Relaxed structures: P6/mmm BaAg5(10-10) on Pbcn W2C(101)

3 cells of BaAg5(10-10) on 2 of W2C(101), with [1-210] along [010]; the film is strained by +4.1% and +2.9% in the plane and −3.4% along its normal. The learned potential PET-MAD placed the film on the substrate, for up to three pairs of terminations. DFT then relaxed up to 6 Å on each side of the interface, with the rest of the substrate held and the rest of the film rigid, and the same atoms of each slab alone.

The interface (45 Ag, 9 Ba, 28 C and 56 W atoms), relaxed in r2SCAN+rVV10:
138
Lattice="6.063 0 0 0 14.0163 0 0 0 40.32" pbc="T T F"
C 2.151 1.391 7.348
C 2.151 8.399 7.348
C 0.673 4.933 7.499
C 0.673 11.941 7.499
W 0.808 2.894 7.562
W 0.808 9.902 7.562
W 0.758 6.919 7.9
W 0.758 13.927 7.9
W 3.597 0.171 8.054
W 3.597 7.179 8.054
W 2.331 4.923 8.958
W 2.331 11.931 8.958
W 5.308 4.829 9.087
W 5.308 11.837 9.087
C 3.792 3.446 9.157
C 3.792 10.454 9.157
C 5.316 6.939 9.288
C 5.316 13.947 9.288
W 2.308 2.037 9.502
W 5.318 2.058 9.47
W 2.308 9.045 9.502
W 5.318 9.066 9.47
W 3.797 6.783 10.718
W 3.797 13.791 10.718
W 0.769 6.781 10.766
W 0.769 13.789 10.766
C 0.747 1.851 10.997
C 2.289 5.332 11.007
C 0.747 8.859 10.997
C 2.289 12.34 11.007
W 0.733 3.931 11.271
W 3.775 3.883 11.337
W 0.733 10.939 11.271
W 3.775 10.891 11.337
W 2.287 1.732 12.456
W 5.318 1.69 12.503
W 2.287 8.741 12.456
W 5.318 8.698 12.503
C 3.766 0.271 12.762
C 5.329 3.775 12.762
C 3.766 7.279 12.762
C 5.329 10.784 12.762
W 5.318 5.861 13.022
W 5.318 12.869 13.022
W 2.287 5.818 13.069
W 2.287 12.826 13.069
W 3.796 3.644 14.208
W 0.74 10.61 14.25
W 3.788 10.654 14.208
W 0.731 3.599 14.263
C 2.299 2.176 14.481
C 0.74 5.69 14.51
C 2.295 9.181 14.479
C 0.747 12.704 14.514
W 3.806 0.742 14.846
W 0.732 0.773 14.786
W 3.795 7.741 14.827
W 0.727 7.776 14.772
W 2.299 5.591 15.947
W 5.369 5.544 16.032
W 5.369 12.547 16.022
W 2.309 12.589 15.953
C 3.826 4.149 16.243
C 5.318 0.621 16.328
C 5.29 7.632 16.3
C 3.818 11.15 16.26
W 2.308 2.693 16.508
W 2.313 9.674 16.5
W 5.388 9.734 16.511
W 5.386 2.722 16.596
W 0.838 7.481 17.622
W 0.87 0.464 17.657
W 3.69 0.452 17.692
W 3.636 7.536 17.672
C 0.742 9.534 18.034
C 0.769 2.506 18.124
W 0.763 4.595 18.132
W 0.717 11.609 18.149
C 2.287 12.988 18.141
W 3.687 4.624 18.233
C 2.245 6.058 18.201
W 3.713 11.522 18.276
W 2.603 2.429 19.072
W 2.415 9.39 19.181
Ag 5.213 9.019 19.657
Ag 5.314 13.412 19.816
Ag 5.237 3.969 20.317
Ag 0.623 6.625 20.491
Ag 3.672 6.708 20.535
Ag 2.3 13.484 20.505
Ag 0.65 1.677 20.951
Ag 0.72 11.125 20.956
Ag 3.843 11.113 21.045
Ag 3.965 1.606 21.236
Ag 2.212 4.248 21.209
Ag 2.142 8.777 21.82
Ba 5.226 8.695 23.133
Ag 2.221 6.37 23.157
Ba 5.326 13.403 23.187
Ag 2.177 1.84 23.275
Ba 5.269 4.219 23.298
Ag 2.236 11.174 23.308
Ag 2.229 4.133 24.829
Ag 2.229 8.805 24.829
Ag 2.229 13.477 24.829
Ag 0.71 1.799 25.674
Ag 3.738 1.803 25.679
Ag 0.71 6.471 25.674
Ag 3.738 6.475 25.679
Ag 0.71 11.143 25.674
Ag 3.738 11.147 25.679
Ag 5.26 4.133 26.522
Ag 5.26 8.805 26.522
Ag 5.26 13.477 26.522
Ag 5.258 1.797 28.111
Ba 2.227 4.137 28.112
Ag 5.258 6.469 28.111
Ba 2.227 8.809 28.112
Ag 5.258 11.141 28.111
Ba 2.227 13.482 28.112
Ag 5.255 4.133 29.716
Ag 5.255 8.806 29.716
Ag 5.255 13.478 29.716
Ag 0.681 1.801 30.548
Ag 0.681 6.473 30.548
Ag 0.681 11.145 30.548
Ag 3.771 1.799 30.55
Ag 3.771 6.471 30.55
Ag 3.771 11.143 30.55
Ag 2.236 4.134 31.338
Ag 2.236 8.806 31.338
Ag 2.236 13.479 31.338
Ag 2.221 1.801 32.89
Ag 2.221 6.473 32.89
Ag 2.221 11.145 32.89
Ba 5.268 4.138 33.014
Ba 5.268 8.81 33.014
Ba 5.268 13.482 33.014

The strained slab of P6/mmm BaAg5(10-10) alone (45 Ag and 9 Ba atoms), relaxed in r2SCAN+rVV10:
54
Lattice="6.063 0 0 0 14.0163 0 0 0 25.92" pbc="T T F"
Ag 5.259 4.141 6.547
Ag 5.27 8.814 6.547
Ag 5.269 13.486 6.547
Ag 0.648 1.808 7.261
Ag 3.821 1.804 7.26
Ag 0.648 6.476 7.261
Ag 3.822 6.48 7.26
Ag 0.649 11.15 7.261
Ag 3.823 11.15 7.26
Ag 2.24 4.142 7.795
Ag 2.235 8.814 7.795
Ag 2.234 13.486 7.795
Ag 2.235 1.804 9.585
Ba 5.27 4.147 9.627
Ag 2.236 6.477 9.585
Ba 5.269 8.816 9.627
Ag 2.236 11.149 9.585
Ba 5.267 13.489 9.627
Ag 2.239 4.14 11.189
Ag 2.239 8.812 11.189
Ag 2.239 13.484 11.189
Ag 0.72 1.806 12.033
Ag 3.748 1.811 12.039
Ag 0.72 6.479 12.033
Ag 3.748 6.483 12.039
Ag 0.72 11.151 12.033
Ag 3.748 11.155 12.039
Ag 5.27 4.14 12.882
Ag 5.27 8.812 12.882
Ag 5.27 13.484 12.882
Ag 5.268 1.804 14.471
Ba 2.237 4.145 14.472
Ag 5.268 6.476 14.471
Ba 2.237 8.817 14.472
Ag 5.268 11.148 14.471
Ba 2.237 13.489 14.472
Ag 5.265 4.141 16.076
Ag 5.265 8.813 16.076
Ag 5.265 13.485 16.076
Ag 0.691 1.808 16.908
Ag 3.781 1.806 16.91
Ag 0.691 6.48 16.908
Ag 3.781 6.478 16.91
Ag 0.691 11.152 16.908
Ag 3.781 11.15 16.91
Ag 2.246 4.142 17.698
Ag 2.246 8.814 17.698
Ag 2.246 13.486 17.698
Ag 2.231 1.808 19.249
Ag 2.231 6.481 19.249
Ag 2.231 11.153 19.249
Ba 5.278 4.146 19.374
Ba 5.278 8.818 19.374
Ba 5.278 13.49 19.374

The interface (45 Ag, 9 Ba, 28 C and 56 W atoms), relaxed in r2SCAN+rVV10:
138
Lattice="6.063 0 0 0 14.0163 0 0 0 38.4" pbc="T T F"
C 2.153 1.504 6.524
C 2.153 8.512 6.524
W 3.8 2.775 6.672
C 0.709 5.002 6.746
W 3.8 9.783 6.672
C 0.709 12.01 6.746
W 0.66 2.984 6.752
W 0.66 9.992 6.752
W 0.856 6.998 7.183
W 0.856 14.007 7.183
W 3.634 0.186 7.299
W 3.634 7.194 7.299
W 2.312 4.924 8.169
W 2.312 11.932 8.169
W 5.313 4.869 8.309
W 5.313 11.877 8.309
C 5.327 6.933 8.544
C 5.327 13.941 8.544
C 3.771 3.426 8.564
C 3.771 10.434 8.564
W 2.248 1.967 8.845
W 5.353 2.012 8.798
W 2.248 8.975 8.845
W 5.353 9.02 8.798
W 0.76 6.766 10.038
W 3.778 6.793 9.999
W 0.76 13.774 10.038
W 3.778 13.801 9.999
C 0.743 1.848 10.329
C 2.295 5.332 10.265
C 0.743 8.856 10.329
C 2.295 12.34 10.265
W 0.746 3.945 10.555
W 3.785 3.887 10.602
W 3.785 10.895 10.602
W 0.746 10.954 10.555
W 2.287 1.732 11.741
W 2.287 8.741 11.741
W 5.318 1.69 11.789
W 5.318 8.698 11.789
C 3.766 0.271 12.048
C 5.329 3.775 12.048
C 3.766 7.279 12.048
C 5.329 10.784 12.048
W 5.318 5.861 12.307
W 5.318 12.869 12.307
W 2.287 5.818 12.355
W 2.287 12.826 12.355
W 0.735 3.594 13.532
W 3.768 3.648 13.479
W 0.751 10.6 13.522
W 3.779 10.663 13.487
C 2.286 2.189 13.845
C 0.733 5.688 13.786
C 2.301 9.2 13.844
C 0.743 12.692 13.785
W 0.739 0.764 14.015
W 0.744 7.773 14.022
W 3.79 0.741 14.095
W 3.8 7.75 14.106
W 2.28 5.576 15.209
W 2.281 12.566 15.229
W 5.352 5.538 15.317
W 5.367 12.553 15.296
C 3.799 4.134 15.511
C 3.815 11.14 15.523
C 5.347 0.605 15.562
C 5.357 7.623 15.556
W 5.345 2.686 15.755
W 5.383 9.71 15.782
W 2.352 2.646 15.921
W 2.383 9.638 15.909
W 3.626 0.414 16.79
W 3.681 7.379 16.827
W 0.871 0.521 16.928
W 0.868 7.553 16.923
C 0.699 2.526 17.3
W 0.719 4.54 17.349
C 0.784 9.529 17.348
W 0.745 11.539 17.385
W 3.677 4.676 17.468
C 2.183 6.036 17.481
W 3.817 11.738 17.468
C 2.219 13.014 17.48
Ag 4.436 9.211 18.666
Ag 5.16 13.688 18.935
Ag 3.311 1.98 19.114
Ag 5.603 6.621 19.203
Ag 0.595 1.871 19.52
Ag 5.095 3.964 19.576
Ag 2.884 6.791 19.667
Ag 1.15 8.901 19.766
Ag 2.833 11.135 19.952
Ag 5.759 11.293 20.009
Ag 1.744 4.348 20.253
Ag 1.614 13.553 20.329
Ag 1.382 6.782 21.994
Ba 4.394 8.952 22.012
Ba 4.512 13.985 22.034
Ag 1.494 2.112 22.09
Ag 1.364 11.429 22.203
Ba 4.432 4.601 22.293
Ag 1.411 4.446 23.704
Ag 1.411 9.118 23.704
Ag 1.411 13.79 23.704
Ag 5.955 2.112 24.548
Ag 5.955 6.784 24.548
Ag 5.955 11.456 24.548
Ag 2.92 2.116 24.554
Ag 2.92 6.788 24.554
Ag 2.92 11.46 24.554
Ag 4.442 4.446 25.396
Ag 4.442 9.118 25.396
Ag 4.442 13.79 25.396
Ag 4.439 2.11 26.986
Ba 1.408 4.45 26.987
Ag 4.439 6.782 26.986
Ba 1.408 9.123 26.987
Ag 4.439 11.454 26.986
Ba 1.408 13.795 26.987
Ag 4.437 4.447 28.59
Ag 4.437 9.119 28.59
Ag 4.437 13.791 28.59
Ag 2.953 2.112 29.425
Ag 5.926 2.114 29.422
Ag 2.953 6.784 29.425
Ag 5.926 6.786 29.422
Ag 2.953 11.456 29.425
Ag 5.926 11.458 29.422
Ag 1.418 4.448 30.212
Ag 1.418 9.12 30.212
Ag 1.418 13.792 30.212
Ag 1.403 2.114 31.764
Ag 1.403 6.786 31.764
Ag 1.403 11.458 31.764
Ba 4.45 4.451 31.889
Ba 4.45 9.124 31.889
Ba 4.45 13.796 31.889

The interface (45 Ag, 9 Ba, 28 C and 56 W atoms), relaxed in r2SCAN+rVV10:
138
Lattice="6.063 0 0 0 14.0163 0 0 0 40.32" pbc="T T F"
W 2.565 5.11 7.343
W 2.565 12.118 7.343
C 2.232 1.536 8.135
W 3.74 2.931 8.147
C 2.232 8.544 8.135
W 3.74 9.939 8.147
W 0.682 2.938 8.246
C 0.724 5.04 8.181
W 0.682 9.946 8.246
C 0.724 12.048 8.181
W 0.874 0.052 8.742
W 3.622 0.082 8.725
W 0.874 7.06 8.742
W 3.622 7.09 8.725
W 2.29 4.843 9.834
W 5.388 4.824 9.77
W 5.388 11.832 9.77
W 2.29 11.851 9.834
C 5.292 6.902 10.045
C 5.292 13.91 10.045
C 3.818 3.395 10.114
C 3.818 10.403 10.114
W 5.374 1.988 10.326
W 5.374 8.996 10.326
W 2.283 1.952 10.415
W 2.283 8.96 10.415
W 3.779 6.801 11.528
W 3.779 13.809 11.528
W 0.74 6.759 11.562
W 0.74 13.767 11.562
C 0.743 1.841 11.864
C 2.298 5.354 11.88
C 0.743 8.849 11.864
C 2.298 12.362 11.88
W 0.746 3.939 12.11
W 0.746 10.947 12.11
W 3.793 3.882 12.153
W 3.793 10.89 12.153
W 2.287 1.732 13.291
W 5.318 1.69 13.339
W 2.287 8.741 13.291
W 5.318 8.698 13.339
C 3.766 0.271 13.598
C 5.329 3.775 13.598
C 3.766 7.279 13.598
C 5.329 10.784 13.598
W 5.33 5.864 13.85
W 2.292 5.827 13.908
W 2.295 12.827 13.922
W 5.325 12.871 13.866
W 3.739 3.639 15.007
W 3.746 10.675 15.026
W 0.7 3.604 15.109
W 0.736 10.614 15.094
C 2.268 2.186 15.354
C 0.723 5.69 15.358
C 2.292 9.201 15.383
C 0.736 12.7 15.388
W 0.724 0.773 15.609
W 3.811 0.762 15.633
W 0.75 7.777 15.588
W 3.822 7.762 15.644
W 2.295 5.532 16.795
W 5.304 5.497 16.859
W 2.311 12.54 16.861
W 5.325 12.523 16.878
C 5.289 0.603 17.13
C 3.779 4.112 17.09
C 5.328 7.6 17.107
C 3.816 11.126 17.142
W 5.304 2.711 17.311
W 5.367 9.716 17.262
W 2.324 2.667 17.387
W 2.405 9.636 17.421
W 3.519 0.477 18.329
W 3.636 7.372 18.366
W 0.795 0.549 18.483
W 0.814 7.582 18.456
C 0.713 2.588 18.82
C 0.742 9.594 18.833
W 0.753 4.625 18.887
C 2.233 6.018 18.921
W 0.802 11.622 18.898
C 2.26 13.036 19.038
Ag 3.958 4.47 19.676
Ag 4.346 9.358 20.03
Ag 4.954 13.306 20.145
Ag 2.424 2.215 20.539
Ag 5.295 2.119 20.578
Ag 5.474 6.709 20.738
Ag 2.9 11.535 20.89
Ag 2.627 6.708 21.039
Ag 1.265 9.085 21.173
Ag 5.665 11.221 21.524
Ag 1.226 13.816 21.521
Ag 0.959 4.443 21.7
Ba 4.093 4.359 23.123
Ag 1.124 2.084 23.171
Ag 1.054 6.843 23.241
Ba 4.202 13.971 23.188
Ba 4.145 8.922 23.256
Ag 1.49 11.47 23.298
Ag 1.175 4.46 24.823
Ag 1.175 9.133 24.823
Ag 1.175 13.805 24.823
Ag 2.684 2.131 25.673
Ag 5.719 2.127 25.667
Ag 2.684 6.803 25.673
Ag 5.719 6.799 25.667
Ag 2.684 11.475 25.673
Ag 5.719 11.471 25.667
Ag 4.206 4.46 26.515
Ag 4.206 9.133 26.515
Ag 4.206 13.805 26.515
Ag 4.204 2.125 28.105
Ba 1.173 4.465 28.106
Ag 4.204 6.797 28.105
Ba 1.173 9.137 28.106
Ag 4.204 11.469 28.105
Ba 1.173 13.809 28.106
Ag 4.201 4.462 29.709
Ag 4.201 9.134 29.709
Ag 4.201 13.806 29.709
Ag 2.717 2.127 30.544
Ag 5.691 2.129 30.541
Ag 2.717 6.799 30.544
Ag 5.691 6.801 30.541
Ag 2.717 11.471 30.544
Ag 5.691 11.473 30.541
Ag 1.182 4.462 31.331
Ag 1.182 9.134 31.331
Ag 1.182 13.807 31.331
Ag 1.167 2.129 32.883
Ag 1.167 6.801 32.883
Ag 1.167 11.473 32.883
Ba 4.214 4.466 33.008
Ba 4.214 9.138 33.008
Ba 4.214 13.81 33.008
